Relaxed surfaces of CsZr12N8Bi8 (R-3m)

Miller indices refer to the conventional cell with roughly a = 6.6 Å, c = 50.9 Å. A slab's termination, or an adsorbate's site, needn't be the most stable one. Unless it was free, the lattice is the bulk crystal's, which may come from another functional.

A (0001) slab (16 Bi, 2 Cs, 16 N and 24 Zr atoms), relaxed in r2SCAN:
58
Lattice="6.6412 0 0 0 11.5028 0 0 0 33.4606" pbc="T T F"
Cs 0 0.028 8.541
Bi 3.321 1.931 11.649
Bi 1.663 4.807 11.645
Bi 4.978 4.807 11.645
Bi 0 7.664 11.649
Bi 3.321 7.655 11.649
Bi 0 1.954 11.708
Bi 1.673 10.533 11.708
Bi 4.969 10.533 11.708
Zr 0 0 14.175
Zr 3.321 0.006 14.165
Zr 1.666 2.881 14.161
Zr 4.976 2.881 14.161
Zr 3.321 5.75 14.161
Zr 0 5.751 14.158
Zr 1.66 8.618 14.163
Zr 4.981 8.618 14.163
N 1.66 0.959 15.435
N 4.981 0.959 15.435
N 0 3.834 15.428
N 3.321 3.836 15.432
N 1.661 6.707 15.431
N 4.98 6.707 15.431
N 0 9.584 15.433
N 3.321 9.584 15.43
Zr 0 1.917 16.73
Zr 3.321 1.917 16.73
Zr 1.661 4.794 16.729
Zr 4.981 4.794 16.729
Zr 0 7.669 16.73
Zr 3.321 7.669 16.73
Zr 1.661 10.544 16.732
Zr 4.981 10.544 16.732
N 0 0 18.032
N 1.66 2.875 18.026
N 4.981 2.875 18.026
N 0 5.753 18.027
N 3.321 5.753 18.03
N 1.661 8.63 18.03
N 4.98 8.63 18.03
N 3.321 11.501 18.028
Zr 1.666 0.953 19.3
Zr 4.976 0.953 19.3
Zr 0 3.834 19.285
Zr 3.321 3.828 19.296
Zr 1.66 6.719 19.297
Zr 4.981 6.719 19.297
Zr 0 9.587 19.302
Zr 3.321 9.587 19.3
Bi 0 1.88 21.752
Bi 3.321 1.903 21.811
Bi 1.673 4.804 21.752
Bi 4.969 4.804 21.752
Bi 0 7.674 21.811
Bi 3.321 7.682 21.812
Bi 1.663 10.53 21.816
Bi 4.978 10.53 21.816
Cs 0 3.806 24.919

A (01-15) slab (24 Bi, 3 Cs, 24 N and 36 Zr atoms), relaxed in r2SCAN with the first 29 atoms held:
87
Lattice="6.6412 0 0 3.3206 19.5865 0 0 0 29.7482" pbc="T T F"
Zr 3.321 14.319 13.206
Zr 6.641 14.323 13.212
N 4.981 12.743 13.42
N 8.302 12.743 13.42
Zr 3.321 11.142 13.621
Zr 6.641 11.142 13.621
Bi 4.985 16.958 13.585
Bi 8.297 16.958 13.585
Bi 1.656 5.326 13.658
Bi 4.985 5.326 13.658
N 1.66 9.542 13.822
N 4.981 9.542 13.822
Zr 3.321 7.966 14.037
Zr 6.641 7.961 14.031
Zr 4.984 12.918 15.715
Zr 8.299 12.918 15.715
N 3.321 11.337 15.929
N 6.641 11.335 15.928
Bi 3.321 3.895 16.149
Zr 1.66 9.735 16.129
Zr 4.981 9.735 16.129
Bi 3.321 15.547 16.099
Bi 6.641 15.575 16.109
Cs 3.321 19.528 16.129
Bi 6.641 3.922 16.159
N 3.321 8.135 16.33
N 6.641 8.133 16.329
Zr 1.663 6.551 16.543
Zr 4.978 6.551 16.543
Bi 4.993 18.065 5.797
Bi 8.289 18.065 5.797
Cs 3.321 1.545 7.79
Zr 3.321 16.72 7.992
Zr 6.641 16.726 8.026
Bi 1.662 8.359 8.292
Bi 4.979 8.359 8.292
N 4.982 15.337 8.451
N 8.301 15.337 8.451
Zr 3.321 13.819 8.825
Zr 6.641 13.818 8.825
N 4.981 12.257 8.894
N 8.301 12.257 8.894
Zr 3.321 10.771 9.114
Zr 6.641 10.772 9.114
Bi 3.321 18.386 10.414
Bi 6.641 18.354 10.516
Zr 4.978 15.698 10.766
Zr 8.305 15.698 10.766
Bi 3.321 6.747 11.012
Bi 6.641 6.756 10.991
N 3.321 14.103 10.951
N 6.641 14.108 10.951
Zr 4.981 12.511 11.207
Zr 8.301 12.511 11.207
N 3.321 10.914 11.309
N 6.641 10.911 11.309
Zr 1.661 9.277 11.555
Zr 4.98 9.277 11.555
Zr 3.321 11.594 18.208
Zr 6.641 11.592 18.21
N 4.981 9.949 18.448
N 8.302 9.949 18.448
Zr 3.321 8.346 18.546
Zr 6.641 8.347 18.546
Bi 4.977 14.099 18.738
Bi 8.306 14.099 18.738
N 1.66 6.747 18.796
N 4.982 6.747 18.796
Zr 3.321 5.151 18.966
Zr 6.641 5.154 18.97
Bi 1.66 2.455 19.228
Bi 4.982 2.455 19.228
Zr 4.978 10.066 20.649
Zr 8.305 10.066 20.649
Zr 1.66 7.01 20.92
Zr 4.981 7.01 20.92
N 3.321 8.579 20.861
N 6.641 8.576 20.854
N 3.321 5.481 21.284
N 6.641 5.483 21.285
Bi 6.641 12.413 21.539
Bi 3.321 12.477 21.477
Cs 6.641 16.311 21.564
Zr 1.66 4.077 21.685
Zr 4.982 4.077 21.685
Bi 3.321 2.546 23.767
Bi 6.641 2.553 23.772

A (0001) slab (8 Bi, 1 Cs, 8 N and 12 Zr atoms), relaxed in r2SCAN with the first 12 atoms held:
29
Lattice="6.6412 0 0 -3.3206 5.7514 0 0 0 30.0032" pbc="T T F"
Zr 0 0 14.164
Zr 3.321 0.003 14.157
Zr 1.663 2.874 14.157
Zr 4.978 2.874 14.157
N 1.66 0.959 15.433
N 4.981 0.959 15.433
N 0 3.834 15.432
N 3.321 3.834 15.433
Zr 0 1.917 16.73
Zr 3.321 1.917 16.73
Zr -1.66 4.793 16.73
Zr 1.66 4.793 16.73
Cs 0 0 8.396
Bi 3.321 1.917 11.638
Bi 0 1.925 11.679
Bi -1.653 4.789 11.679
Bi 1.653 4.789 11.679
N 0 0 18.036
N 3.321 0.001 18.036
N 1.661 2.875 18.036
N 4.98 2.875 18.036
Zr 1.66 0.958 19.295
Zr 4.981 0.958 19.295
Zr 0 3.834 19.295
Zr 3.321 3.835 19.295
Bi 0 1.918 21.802
Bi 3.321 1.917 21.803
Bi -1.66 4.793 21.802
Bi 1.66 4.793 21.802

A (01-18) slab (24 Bi, 3 Cs, 24 N and 36 Zr atoms), relaxed in r2SCAN with the first 40 atoms held:
87
Lattice="6.6412 0 0 0 22.9559 0 0 0 30.4533" pbc="T T F"
Zr 0 3.743 12.469
Zr 3.321 3.743 12.469
Cs 3.321 15.221 12.469
N 1.66 5.349 12.623
N 4.981 5.349 12.623
Zr 0 6.934 12.758
Zr 3.321 6.937 12.765
Bi 0 19.074 13.353
Bi 3.321 19.099 13.369
Bi 1.664 9.426 13.705
Bi 4.977 9.426 13.705
Zr 1.658 21.581 14.317
Zr 4.984 21.581 14.317
N 0 0.216 14.456
N 3.321 0.215 14.455
Zr 1.66 1.822 14.609
Zr 4.981 1.822 14.609
N 0 3.428 14.764
N 3.321 3.427 14.763
Zr 1.663 5.019 14.901
Zr 4.978 5.019 14.901
Bi 1.656 17.173 15.514
Bi 4.985 17.173 15.514
Bi 0 7.5 15.85
Bi 3.321 7.525 15.865
Zr 0 19.662 16.453
Zr 3.321 19.666 16.46
N 1.66 21.251 16.595
N 4.981 21.251 16.595
Cs 0 11.378 16.749
Zr 0 22.856 16.749
Zr 3.321 22.856 16.749
N 1.66 1.506 16.902
N 4.981 1.506 16.902
Zr 0 3.094 17.044
Zr 3.321 3.091 17.037
Bi 3.321 15.232 17.632
Bi 0 15.256 17.648
Bi 1.656 5.584 17.984
Bi 4.985 5.584 17.984
Cs 0 19.915 7.931
Bi 0 0.553 8.65
Bi 3.321 0.352 8.801
Bi 0 11.017 9.685
Zr 1.668 2.57 10.088
Zr 4.973 2.57 10.088
N 0 4.073 10.208
N 3.321 4.067 10.187
N 3.321 7.257 10.418
Zr 1.657 5.639 10.483
Zr 4.984 5.639 10.483
N 0 7.203 10.473
Zr 1.646 8.665 10.665
Zr 4.995 8.665 10.665
Bi 3.321 11.232 10.966
Bi 1.669 21.126 11.136
Bi 4.973 21.126 11.136
Zr 0 0.529 12.143
Zr 3.321 0.531 12.152
N 1.658 2.155 12.274
N 4.983 2.155 12.274
Zr 1.662 17.79 18.497
Zr 4.979 17.79 18.497
N 0 19.417 18.685
N 3.321 19.419 18.684
Zr 1.661 21.015 18.814
Zr 4.98 21.015 18.814
N 0 22.581 19.05
N 3.321 22.578 19.053
Zr 1.662 1.24 19.185
Zr 4.979 1.24 19.185
Bi 0 3.621 20.246
Bi 3.321 3.598 20.269
Bi 1.658 13.556 20.444
Bi 4.983 13.556 20.444
Zr 0 16.145 20.632
Zr 3.321 16.139 20.619
Zr 0 19.133 20.812
Zr 3.321 19.128 20.812
N 1.661 17.554 20.876
N 4.98 17.554 20.876
N 1.659 20.689 21.115
N 4.982 20.689 21.115
Zr 0 22.193 21.226
Zr 3.321 22.187 21.228
Bi 1.661 1.424 22.551
Bi 4.98 1.424 22.551

A (10-11) slab (16 Bi, 2 Cs, 16 N and 24 Zr atoms), relaxed in r2SCAN with the first 33 atoms held:
58
Lattice="6.6412 0 0 -3.3206 17.1878 0 0 0 31.8018" pbc="T T F"
N -1.66 16.006 12.711
N 1.66 16.006 12.711
N 0 1.503 13.374
N 3.321 1.504 13.374
Zr 3.321 14.844 13.803
Zr 0 14.851 13.805
Bi 1.664 5.343 13.906
Bi 4.977 5.343 13.906
Zr 1.66 0.321 14.472
Zr 4.981 0.321 14.472
Cs 0 8.915 14.472
Bi -1.664 12.486 15.038
Bi 1.664 12.486 15.038
Zr 0 2.978 15.138
Zr 3.321 2.986 15.14
N 0 16.326 15.569
N 3.321 16.325 15.569
N 1.66 1.824 16.232
N 4.981 1.824 16.232
Zr -1.658 15.165 16.665
Zr 1.658 15.165 16.665
Bi 0 5.664 16.77
Bi 3.321 5.693 16.762
Zr 0 0.642 17.329
Zr 3.321 0.642 17.329
Bi 0 12.778 17.896
Bi 3.321 12.806 17.888
Zr 1.663 3.306 17.993
Zr 4.978 3.306 17.993
N -1.66 16.647 18.427
N 1.66 16.647 18.427
N 0 2.146 19.09
N 3.321 2.144 19.09
Cs 3.321 5.248 6.798
Bi 1.638 1.743 6.905
Bi 5.003 1.743 6.905
Zr 3.321 1.942 9.472
Zr 0 2.007 9.484
N 1.654 1.094 10.63
N 4.987 1.094 10.63
Bi 3.321 4.71 10.587
Bi 0 4.77 10.597
Zr 0 0.037 11.794
Zr 3.321 0.031 11.8
Zr 1.659 2.684 12.312
Zr 4.982 2.684 12.312
Zr 0 15.472 19.473
Zr 3.321 15.479 19.476
Zr 1.66 0.928 20.011
Zr 4.981 0.928 20.011
Bi -1.662 13.346 21.126
Bi 1.662 13.346 21.126
N 0 17.047 21.182
N 3.321 17.049 21.184
Zr -1.66 16.104 22.277
Zr 1.66 16.104 22.277
Bi 0 15.891 24.855
Bi 3.321 15.882 24.854
